Relaxed structures: P42/mnm MoO2(100) on C2/m Sc2Si2O7(110)

6 cells of MoO2(100) on 3 of Sc2Si2O7(110), with [01-1] along [1-10]; the film is strained by −1.8% and −4.8% in the plane and +3.8% along its normal. The learned potential PET-MAD placed the film on the substrate, for up to three pairs of terminations. DFT then relaxed up to 6 Å on each side of the interface, with the rest of the substrate held and the rest of the film rigid, and the same atoms of each slab alone.

The interface (30 Mo, 144 O, 24 Sc and 24 Si atoms), relaxed in r2SCAN+rVV10:
222
Lattice="-0.7165 5.3045 0 -14.043 0 0 0 0 46.08" pbc="T T F"
O -9.759 2.594 6.637
O -5.078 2.594 6.637
O -0.397 2.594 6.637
O -11.416 0.288 6.872
O -6.735 0.288 6.872
O -2.054 0.288 6.872
Sc -13.016 3.838 7.309
Sc -8.335 3.838 7.309
Sc -3.654 3.838 7.309
Si -10.659 1.568 7.518
Si -5.978 1.568 7.518
Si -1.297 1.568 7.518
O -11.765 2.558 8.285
O -7.084 2.558 8.285
O -2.403 2.558 8.285
O -9.693 1.012 8.719
O -5.012 1.012 8.719
O -0.331 1.012 8.719
O -13.656 4.141 9.173
O -8.975 4.141 9.173
O -4.294 4.141 9.173
Si -13.829 0.021 9.864
Si -9.148 0.021 9.864
Si -4.467 0.021 9.864
Sc -12.247 2.886 10.303
Sc -7.566 2.886 10.303
Sc -2.885 2.886 10.303
O -11.127 4.656 10.645
O -6.446 4.656 10.645
O -1.765 4.656 10.645
O -12.912 0.978 10.814
O -8.231 0.978 10.814
O -3.55 0.978 10.814
O -10.85 2.13 11.795
O -6.169 2.13 11.795
O -1.488 2.13 11.795
O -13.383 3.803 11.796
O -8.702 3.803 11.796
O -4.021 3.803 11.796
Sc -11.512 0.199 12.226
Sc -6.831 0.199 12.226
Sc -2.15 0.199 12.226
Si -9.921 3.158 12.66
Si -5.24 3.158 12.66
Si -0.559 3.158 12.66
O -10.85 4.277 13.4
O -6.169 4.277 13.4
O -1.488 4.277 13.4
O -13.852 2.305 13.801
O -9.171 2.305 13.801
O -4.49 2.305 13.801
O -12.173 0.332 14.201
O -7.492 0.332 14.201
O -2.812 0.332 14.201
Si -13.102 1.452 14.941
Si -8.421 1.452 14.941
Si -3.74 1.452 14.941
Sc -11.512 4.41 15.375
Sc -6.831 4.41 15.375
Sc -2.15 4.41 15.375
O -9.64 0.806 15.805
O -4.959 0.806 15.805
O -0.278 0.806 15.805
O -12.174 2.479 15.806
O -7.492 2.479 15.806
O -2.812 2.479 15.806
O -10.133 3.63 16.883
O -5.452 3.63 16.883
O -0.771 3.63 16.883
O -12.667 5.303 16.884
O -7.986 5.303 16.884
O -3.305 5.303 16.884
Sc -10.795 1.7 17.314
Sc -6.114 1.7 17.314
Sc -1.433 1.7 17.314
Si -13.885 4.657 17.748
Si -9.204 4.657 17.748
Si -4.523 4.657 17.748
O -14.098 0.473 18.488
O -9.417 0.473 18.488
O -4.736 0.473 18.488
O -13.136 3.804 18.889
O -8.455 3.804 18.889
O -3.774 3.804 18.889
O -11.457 1.832 19.289
O -6.776 1.832 19.289
O -2.095 1.832 19.289
Si -12.386 2.951 20.029
Si -7.705 2.951 20.029
Si -3.024 2.951 20.029
Sc -10.079 0.605 20.463
Sc -5.397 0.605 20.463
Sc -0.717 0.605 20.463
O -8.907 2.244 20.849
O -13.602 2.323 20.889
O -4.247 2.341 20.913
O -6.797 3.942 20.943
O -11.401 3.951 20.877
O -2.072 3.954 20.891
O -4.743 5.133 21.737
O -14.116 5.181 21.853
O -11.143 1.375 22.04
O -1.846 1.417 22.027
O -6.412 1.425 22.146
O -9.293 5.123 22.182
Sc -9.98 3.201 22.332
Sc -0.688 3.229 22.384
Sc -5.33 3.23 22.458
Si -3.118 0.712 22.763
Si -12.484 0.854 22.801
Si -7.634 0.837 23.057
O -13.207 2.158 23.473
O -8.498 2.152 23.532
O -3.962 1.852 23.57
O -3.468 4.668 23.691
O -12.874 5.064 23.964
O -10.789 3.304 24.175
O -7.024 0.126 24.418
O -1.235 3.627 24.426
O -1.09 0.971 24.561
O -5.82 3.691 24.628
Si -2.271 4.813 24.822
Si -11.698 4.449 24.888
O -10.038 0.375 25.227
Sc -9.432 2.15 25.318
Sc -14.025 2.285 25.379
Sc -4.142 2.671 25.433
Si -6.64 4.839 25.499
O -4.951 0.72 26.101
O -12.555 3.643 26.085
O -2.944 4.54 26.264
O -10.087 3.607 26.71
O -8.017 1.785 26.792
O -2.617 1.993 26.764
O -7.386 4.184 26.844
O -14.122 0.966 26.992
O -5.04 3.009 27.209
O -11.545 0.604 27.322
Mo -1.896 0.535 27.89
Mo -6.699 2.421 27.932
Mo -4.053 1.451 28.041
Mo -11.685 4.188 27.955
Mo -8.935 3.432 28.148
Mo -13.816 5.193 28.24
O -5.809 0.94 28.906
O -1.57 4.412 28.861
O -10.631 2.767 29.006
O -13.217 3.46 28.953
O -4.116 5.172 28.991
O -8.269 1.966 29.203
O -1.293 1.694 29.401
O -6.264 3.537 29.442
O -3.672 2.616 29.54
O -8.604 4.643 29.505
O -11.092 5.29 29.544
O -12.794 0.897 29.71
Mo -1.994 3.247 30.478
Mo -4.656 4.15 30.531
Mo -8.853 0.705 30.587
Mo -11.072 1.537 30.569
Mo -13.826 2.42 30.557
Mo -6.887 5.05 30.55
O -12.081 2.991 31.536
O -2.941 4.723 31.509
O -4.636 0.38 31.589
O -7.122 1.209 31.575
O -14.507 3.949 31.569
O -9.581 2.176 31.652
O -2.545 2.128 32.021
O -5.048 3.002 32.038
O -7.468 3.902 32.022
O -11.655 0.387 32.062
O -14.171 1.262 32.053
O -9.959 4.793 32.05
Mo -1.724 0.65 33.075
Mo -4.183 1.534 33.075
Mo -6.643 2.418 33.075
Mo -9.103 3.303 33.075
Mo -11.563 4.187 33.075
Mo -14.023 5.071 33.075
O -3.345 0.052 34.152
O -5.804 0.936 34.152
O -8.264 1.82 34.152
O -10.724 2.705 34.152
O -13.184 3.589 34.152
O -1.601 4.473 34.152
O -10.356 0.042 34.592
O -12.816 0.926 34.592
O -1.233 1.81 34.592
O -3.693 2.694 34.592
O -6.153 3.579 34.592
O -8.613 4.463 34.592
Mo -8.732 0.662 35.587
Mo -11.192 1.546 35.587
Mo -13.652 2.43 35.587
Mo -2.068 3.314 35.587
Mo -4.528 4.198 35.587
Mo -6.988 5.082 35.587
O -4.656 0.381 36.717
O -7.115 1.265 36.717
O -9.575 2.15 36.717
O -12.035 3.034 36.717
O -14.495 3.918 36.717
O -2.912 4.802 36.717
O -11.658 0.471 37.265
O -14.117 1.355 37.265
O -2.534 2.24 37.265
O -4.994 3.124 37.265
O -7.454 4.008 37.265
O -9.914 4.892 37.265
Mo -1.728 0.653 38.083
Mo -4.188 1.537 38.083
Mo -6.648 2.421 38.083
Mo -9.108 3.305 38.083
Mo -11.568 4.189 38.083
Mo -14.028 5.074 38.083
O -3.044 0.847 39.444
O -5.504 1.731 39.444
O -7.964 2.615 39.444
O -10.424 3.499 39.444
O -12.884 4.383 39.444
O -1.301 5.268 39.444

The strained slab of P42/mnm MoO2(100) alone (30 Mo and 60 O atoms), relaxed in r2SCAN+rVV10:
90
Lattice="-0.7165 5.3045 0 -14.043 0 0 0 0 25.92" pbc="T T F"
O -0.339 0.493 6.694
O -2.834 1.38 6.694
O -5.259 2.261 6.694
O -7.754 3.148 6.694
O -10.179 4.029 6.694
O -12.674 4.917 6.694
Mo -1.722 0.549 8.012
Mo -6.641 2.317 8.012
Mo -11.561 4.085 8.012
Mo -4.159 1.496 8.063
Mo -9.079 3.264 8.063
Mo -13.999 5.032 8.063
O -5.836 0.646 8.659
O -8.346 1.557 8.682
O -10.756 2.414 8.659
O -13.266 3.325 8.682
O -1.633 4.182 8.66
O -4.143 5.093 8.682
O -1.28 1.621 9.434
O -6.2 3.389 9.434
O -11.119 5.157 9.434
O -12.815 0.866 9.47
O -3.691 2.635 9.47
O -8.611 4.403 9.47
Mo -8.843 0.636 10.47
Mo -11.084 1.454 10.465
Mo -13.763 2.404 10.47
Mo -1.961 3.222 10.465
Mo -4.64 4.172 10.47
Mo -6.88 4.99 10.465
O -7.111 1.212 11.381
O -12.031 2.981 11.381
O -2.908 4.749 11.381
O -4.621 0.417 11.458
O -9.541 2.185 11.458
O -14.46 3.953 11.458
O -11.63 0.369 11.946
O -2.507 2.138 11.946
O -7.427 3.906 11.946
O -14.126 1.261 11.956
O -5.003 3.03 11.956
O -9.923 4.798 11.956
Mo -1.693 0.629 12.977
Mo -4.153 1.513 12.977
Mo -6.613 2.397 12.977
Mo -9.073 3.281 12.977
Mo -11.533 4.165 12.977
Mo -13.993 5.049 12.977
O -3.314 0.031 14.054
O -5.774 0.915 14.054
O -8.234 1.799 14.054
O -10.694 2.683 14.054
O -13.154 3.567 14.054
O -1.571 4.451 14.054
O -10.326 0.021 14.494
O -12.786 0.905 14.494
O -1.203 1.789 14.494
O -3.663 2.673 14.494
O -6.123 3.557 14.494
O -8.583 4.441 14.494
Mo -8.701 0.64 15.489
Mo -11.161 1.524 15.489
Mo -13.621 2.409 15.489
Mo -2.038 3.293 15.489
Mo -4.498 4.177 15.489
Mo -6.958 5.061 15.489
O -4.625 0.36 16.618
O -7.085 1.244 16.618
O -9.545 2.128 16.618
O -12.005 3.012 16.618
O -14.465 3.896 16.618
O -2.882 4.78 16.618
O -11.627 0.45 17.167
O -14.087 1.334 17.167
O -2.504 2.218 17.167
O -4.964 3.102 17.167
O -7.424 3.986 17.167
O -9.884 4.87 17.167
Mo -1.698 0.632 17.984
Mo -4.158 1.516 17.984
Mo -6.618 2.4 17.984
Mo -9.078 3.284 17.984
Mo -11.538 4.168 17.984
Mo -13.998 5.052 17.984
O -3.014 0.826 19.345
O -5.474 1.71 19.345
O -7.934 2.594 19.345
O -10.394 3.478 19.345
O -12.854 4.362 19.345
O -1.271 5.246 19.345
